Relaxed surfaces of PtTiO4 (Cmmm)

Miller indices refer to the conventional cell with roughly a = 6.4 Å, b = 6.5 Å, c = 3.1 Å. A slab's termination, or an adsorbate's site, needn't be the most stable one. Unless it was free, the lattice is the bulk crystal's, which may come from another functional.

A (010) slab (20 O, 5 Pt and 5 Ti atoms), relaxed in r2SCAN:
30
Lattice="3.0699 0 0 0 6.432 0 0 0 30.2154" pbc="T T F"
O 1.535 0 7.315
Pt 0 0 8.55
O 0 2.016 8.502
O 0 4.416 8.502
Ti 1.535 3.216 8.75
O 1.535 0 9.9
O 1.535 3.216 10.587
Ti 1.535 0 11.81
O 0 1.229 11.865
Pt 0 3.216 11.881
O 0 5.203 11.865
O 1.535 3.216 13.13
O 1.535 0 13.824
Pt 0 0 15.108
O 0 1.997 15.108
Ti 1.535 3.216 15.108
O 0 4.435 15.108
O 1.535 0 16.391
O 1.535 3.216 17.086
Pt 0 3.216 18.335
Ti 1.535 0 18.406
O 0 1.229 18.35
O 0 5.203 18.35
O 1.535 3.216 19.628
O 1.535 0 20.316
Ti 1.535 3.216 21.466
Pt 0 0 21.665
O 0 2.016 21.713
O 0 4.416 21.713
O 1.535 0 22.9

A (130) slab (20 O, 5 Pt and 5 Ti atoms), relaxed in r2SCAN with the first 12 atoms held:
30
Lattice="3.0699 0 0 0 10.178 0 0 0 25.5164" pbc="T T F"
O 0 2.193 11.241
O 1.535 7.756 11.447
Ti 1.535 1.032 11.631
O 1.535 4.487 11.814
O 0 10.05 12.021
Pt 0 8.162 12.655
O 0 6.274 13.29
O 1.535 1.659 13.496
Ti 1.535 5.113 13.679
O 1.535 8.568 13.863
O 0 3.953 14.069
Pt 0 2.065 14.704
O 1.535 0.886 7.323
Pt 0 0.749 8.472
O 0 8.045 9.006
O 1.535 3.667 9.41
Ti 1.535 7.181 9.621
O 1.535 0.578 9.717
O 0 5.894 9.899
Pt 0 4.066 10.575
O 0 0.21 15.434
O 1.535 5.774 15.52
Ti 1.535 9.137 15.614
O 1.535 2.439 15.925
O 0 8.154 16.209
Pt 0 6.191 16.784
O 0 4.365 17.441
Ti 1.535 3.056 17.707
O 1.535 6.614 17.941
O 0 2.185 18.309

A (110) slab (12 O, 3 Pt and 3 Ti atoms), relaxed in r2SCAN with the first 6 atoms held:
18
Lattice="3.0699 0 0 0 4.5663 0 0 0 27.8818" pbc="T T F"
O 0 3.163 11.916
Ti 1.535 2.301 12.785
O 0 1.439 13.654
O 1.535 3.698 14.171
Pt 0 0.036 15.068
O 1.535 0.941 15.966
O 0 2.896 7.271
Ti 1.535 2.405 8.199
O 0 1.308 9.003
O 1.535 3.678 9.557
Pt 0 0.013 10.468
O 1.535 0.918 11.352
O 0 3.176 16.476
Ti 1.535 2.382 17.354
O 0 1.439 18.218
O 1.535 3.735 18.705
Pt 0 0.097 19.639
O 1.535 0.746 20.658

A (100) slab (20 O, 5 Pt and 5 Ti atoms), relaxed in r2SCAN:
30
Lattice="3.0699 0 0 0 6.4834 0 0 0 30.0119" pbc="T T F"
O 0 0 7.395
Ti 1.535 0 8.422
O 1.535 2.008 8.448
O 1.535 4.476 8.448
Pt 0 3.242 8.589
O 0 0 9.811
O 0 3.242 10.552
Pt 0 0 11.758
O 1.535 1.278 11.772
Ti 1.535 3.242 11.811
O 1.535 5.206 11.772
O 0 3.242 13.005
O 0 0 13.784
Ti 1.535 0 15.006
O 1.535 1.973 15.006
Pt 0 3.242 15.006
O 1.535 4.51 15.006
O 0 0 16.228
O 0 3.242 17.007
O 1.535 1.278 18.24
Ti 1.535 3.242 18.201
O 1.535 5.206 18.24
Pt 0 0 18.254
O 0 3.242 19.46
O 0 0 20.201
Pt 0 3.242 21.423
Ti 1.535 0 21.59
O 1.535 2.008 21.564
O 1.535 4.476 21.564
O 0 0 22.617
